Relaxed surfaces of InGa2AlO6 (C2/c)

Miller indices refer to the conventional cell with roughly a = 9.5 Å, b = 9.0 Å, c = 5.3 Å, beta = 98.2°. A slab's termination, or an adsorbate's site, needn't be the most stable one. Unless it was free, the lattice is the bulk crystal's, which may come from another functional.

A (110) slab (4 Al, 8 Ga, 4 In and 24 O atoms), relaxed in PBEsol:
40
Lattice="5.2625 0 0 0.6666 6.4816 0 0 0 27.119" pbc="T T F"
O 3.871 1.177 7.15
In 3.848 5.959 7.895
O 2.932 4.031 8.022
Ga 3.949 2.504 8.393
O 1.936 6.289 8.623
O 0.53 2.871 8.819
Al 1.419 4.55 9.093
O 5.007 5.247 9.488
Ga 1.266 1.351 9.634
O 3.103 1.763 9.972
O 2.187 4.488 10.742
Ga 4.003 4.891 10.972
O 0.262 0.96 11.12
Al 3.938 1.707 11.711
O 4.797 3.428 11.781
O 3.909 6.34 12.139
Ga 1.335 3.714 12.22
O 2.396 2.296 12.592
In 1.311 0.522 12.881
O 1.212 5.071 13.492
O 4.717 1.41 13.627
In 4.618 5.96 14.238
O 3.533 4.186 14.527
Ga 4.594 2.768 14.899
O 2.02 0.142 14.98
O 1.132 3.054 15.338
Al 1.991 4.775 15.408
O 5.667 5.521 15.999
Ga 1.926 1.591 16.147
O 3.742 1.994 16.377
O 2.826 4.718 17.147
Ga 4.663 5.13 17.485
O 0.922 1.234 17.631
Al 4.51 1.932 18.026
O 5.399 3.61 18.3
O 3.994 0.193 18.496
Ga 1.98 3.978 18.726
O 2.997 2.45 19.097
In 2.081 0.523 19.224
O 2.058 5.304 19.969

A (22-1) slab (8 Al, 16 Ga, 8 In and 48 O atoms), relaxed in PBEsol:
80
Lattice="6.5158 0 0 -0.7762 11.7727 0 0 0 26.0788" pbc="T T F"
O 1.557 5.69 7.715
O 0.946 8.994 7.66
O 3.304 10.232 7.911
O -0.172 11.259 8.166
Ga 1.348 7.447 8.326
Al 1.607 10.55 8.287
O 2.835 0.767 8.354
O 5.593 2.507 8.429
In 0.89 1.455 8.648
In -0.223 4.509 8.723
O 4.415 5.529 8.69
Ga 4.793 10.48 8.81
Ga 2.722 4.992 8.971
O 1.687 3.471 9.117
Ga 4.213 1.487 9.314
O -0.005 6.61 9.461
Al 4.685 7.148 9.555
O 2.85 7.55 9.618
O 5.222 8.858 9.651
O 5.097 0.087 10.213
O 1.491 10.326 10.172
O 3.691 2.767 10.647
O 1.214 1.498 10.742
Ga 2.459 8.91 10.893
Al 1.839 3.171 11.04
O -0.023 3.977 11.016
O 2.411 5.084 11.022
Ga 0.994 11.661 11.343
O 4.854 6.745 11.379
In 0.442 6.025 11.456
In 5.669 8.871 11.694
Ga 5.064 3.118 11.841
O 1.14 8.02 11.92
O 3.745 9.718 11.905
Al 4.186 11.537 12.079
Ga 3.564 5.814 12.345
O -0.44 10.898 12.259
O 3.181 0.305 12.483
O 5.472 1.52 12.604
O 1.862 3.052 12.94
O 4.416 4.349 13.138
O 0.806 5.882 13.475
O 3.097 7.096 13.595
Ga 2.714 1.587 13.734
O 5.942 8.276 13.82
Al 1.316 7.637 14
Ga 1.214 4.284 14.238
O 1.757 9.456 14.174
O 4.362 11.154 14.159
In -0.167 10.303 14.384
In 5.836 1.376 14.623
O 1.424 0.657 14.7
Ga 4.508 7.513 14.735
Al 4.439 4.23 15.038
O 3.867 2.318 15.057
O -0.215 3.424 15.063
Ga 3.043 10.264 15.186
O 5.064 5.903 15.337
O 2.587 4.634 15.432
O 1.181 7.314 15.866
O 4.011 8.848 15.907
O 0.28 10.316 16.428
Al 1.593 0.253 16.524
O 2.652 11.624 16.461
O 6.283 0.792 16.617
Ga 2.065 5.915 16.765
O 4.591 3.931 16.962
Ga 3.556 2.409 17.108
Ga 0.709 8.694 17.268
O 1.863 1.872 17.389
In -0.015 2.893 17.356
In 5.388 5.946 17.431
O 0.686 4.894 17.649
O 3.443 6.634 17.725
Al 3.895 8.624 17.791
Ga 4.153 11.727 17.753
O 5.674 7.915 17.912
O 2.198 8.942 18.168
O 4.721 1.711 18.364
O 4.556 10.18 18.419

A (100) slab (6 Al, 12 Ga, 6 In and 36 O atoms), relaxed in PBEsol:
60
Lattice="5.2625 0 0 0 8.9997 0 0 0 27.0908" pbc="T T F"
O 3.322 3.773 7.586
O 0.691 5.227 7.586
O 0.251 2.331 7.696
O 2.883 6.669 7.696
O 3.167 1.009 7.824
Ga 1.518 3.604 7.805
Ga 4.149 5.395 7.805
O 0.535 7.991 7.824
In 1.284 0.746 8.637
In 3.916 8.254 8.637
Al 3.966 2.384 8.768
Al 1.335 6.615 8.768
O 2.177 2.592 9.579
O 4.808 6.408 9.579
O 4.709 0.959 9.936
O 2.078 8.041 9.936
O 4.697 3.691 10.078
O 2.066 5.309 10.078
Ga 1.218 3.715 10.643
Ga 3.849 5.285 10.643
Ga 4.62 0.827 11.779
Ga 1.989 8.173 11.779
O 1.166 0.778 12.31
O 3.797 8.222 12.31
O 3.55 2.124 12.526
O 1.24 3.587 12.483
O 3.871 5.413 12.483
O 0.919 6.875 12.526
Al 1.982 1.964 13.545
In 4.613 3.619 13.545
In 1.982 5.381 13.545
Al 4.613 7.036 13.545
O 0.415 2.124 14.564
O 2.725 3.587 14.608
O 0.093 5.413 14.608
O 3.046 6.875 14.564
O 2.798 0.778 14.781
O 0.167 8.222 14.781
Ga 4.606 0.827 15.312
Ga 1.975 8.173 15.312
Ga 2.747 3.715 16.448
Ga 0.115 5.285 16.448
O 4.53 3.691 17.013
O 1.898 5.309 17.013
O 4.518 0.959 17.155
O 1.887 8.041 17.155
O 1.788 2.592 17.511
O 4.419 6.408 17.511
Al 5.261 2.384 18.323
Al 2.63 6.615 18.323
In 2.68 0.746 18.454
In 0.049 8.254 18.454
O 0.798 1.009 19.267
Ga 2.447 3.604 19.286
Ga 5.078 5.395 19.286
O 3.429 7.991 19.267
O 3.713 2.331 19.395
O 1.082 6.669 19.395
O 0.642 3.773 19.505
O 3.274 5.227 19.505

A (010) slab (6 Al, 12 Ga, 6 In and 36 O atoms), relaxed in PBEsol:
60
Lattice="5.2625 0 0 1.3333 9.3302 0 0 0 27.6034" pbc="T T F"
O 5.196 1.002 7.167
O 4.031 8.328 7.167
Al 1.316 0 7.651
Ga 4.032 1.687 8.36
O 3.714 3.587 8.4
O 5.513 5.743 8.4
Ga 5.195 7.643 8.36
In 1.982 4.665 8.519
O 2.213 1.266 8.593
O 1.751 8.064 8.593
O 4.793 1.232 10.064
In 4.613 4.665 10.101
O 4.434 8.098 10.064
Ga 1.338 1.725 10.184
O 1.221 3.584 10.221
O 2.744 5.746 10.221
Ga 2.627 7.605 10.184
Al 3.947 0 11.283
O 2.382 0.994 11.469
O 1.583 8.337 11.469
O 3.56 3.69 11.661
O 5.667 5.64 11.661
Al 1.982 4.665 11.82
O 4.69 1.087 12.872
O 4.537 8.243 12.872
In 1.316 0 12.976
Ga 4.603 2.955 12.959
O 1.16 3.436 13.024
O 2.805 5.894 13.024
Ga 4.624 6.375 12.959
In 3.947 0 14.627
Ga 1.972 2.955 14.644
O 3.791 3.436 14.58
O 5.436 5.894 14.58
Ga 1.992 6.375 14.644
O 2.059 1.087 14.731
O 1.905 8.243 14.731
Al 4.613 4.665 15.784
O 0.929 3.69 15.943
O 3.036 5.64 15.943
O 5.013 0.994 16.135
O 4.214 8.337 16.135
Al 1.316 0 16.321
Ga 3.969 1.725 17.419
O 3.852 3.584 17.382
O 5.375 5.746 17.382
Ga 5.258 7.605 17.419
O 2.162 1.232 17.539
In 1.982 4.665 17.503
O 1.802 8.098 17.539
O 4.844 1.266 19.01
O 4.383 8.064 19.01
In 4.613 4.665 19.085
Ga 1.401 1.687 19.243
O 1.082 3.587 19.204
O 2.882 5.743 19.204
Ga 2.563 7.643 19.243
Al 3.947 0 19.953
O 2.565 1.002 20.436
O 1.399 8.328 20.436
